Relaxed point defects in Dy2InSe (P63/mmc)

Each is one defect in a periodic cell, named by the atoms that it adds and removes. Nearby atoms may have rearranged, and its site needn't be the most stable one. Unless it was free, the lattice is the bulk crystal's, which may come from another functional.

One In vacancy (Dy28In13Se14), relaxed in r2SCAN:
55
Lattice="-7.8515 -6.7996 0 9.8143 -3.3998 0 0 0 15.9042" pbc="T T T"
Se -3.982 -6.775 0.065
Se 0.001 -6.793 0.06
Se 3.931 -6.804 0.06
Se 1.97 -3.461 0.065
Se 5.938 -3.363 0.065
Se 9.808 -3.403 0.06
Dy 5.937 -5.681 1.653
Dy -1.974 -5.617 1.653
Dy -0.037 -2.301 1.653
Dy 3.926 -2.267 1.834
Dy 0.057 -9.053 1.878
Dy 1.945 -5.723 1.878
Dy -5.929 -5.623 1.878
In -1.918 -7.727 3.976
In 4.081 -4.675 3.976
In 7.849 -4.738 3.976
In -3.747 -4.433 3.976
In -0.176 -4.428 3.976
In 1.762 -1.197 3.976
Dy 0.057 -9.053 6.074
Dy 1.945 -5.723 6.074
Dy -5.929 -5.623 6.074
Dy 3.926 -2.267 6.118
Dy 5.937 -5.681 6.299
Dy -1.974 -5.617 6.299
Dy -0.037 -2.301 6.299
Se -3.982 -6.775 7.887
Se 0.001 -6.793 7.892
Se 3.931 -6.804 7.892
Se 1.97 -3.461 7.887
Se 5.938 -3.363 7.887
Se 9.808 -3.403 7.892
Se -1.963 -3.4 8.106
Dy -1.985 -7.922 9.59
Dy 1.963 -7.933 9.554
Dy 3.946 -4.519 9.59
Dy 1.965 -1.158 9.59
Dy 0.049 -4.586 9.75
Dy -3.995 -4.549 9.75
Dy 7.873 -4.465 9.75
In 0.002 -8.774 11.928
In -6.142 -5.811 11.928
In -1.988 -5.804 11.928
In 2.215 -5.814 11.928
In 5.782 -5.576 11.928
In 3.926 -2.267 11.928
In 0.132 -2.22 11.928
Dy 0.049 -4.586 14.107
Dy -3.995 -4.549 14.107
Dy 7.873 -4.465 14.107
Dy -1.985 -7.922 14.266
Dy 1.963 -7.933 14.302
Dy 3.946 -4.519 14.266
Dy 1.965 -1.158 14.266
Se -1.963 -3.4 15.751
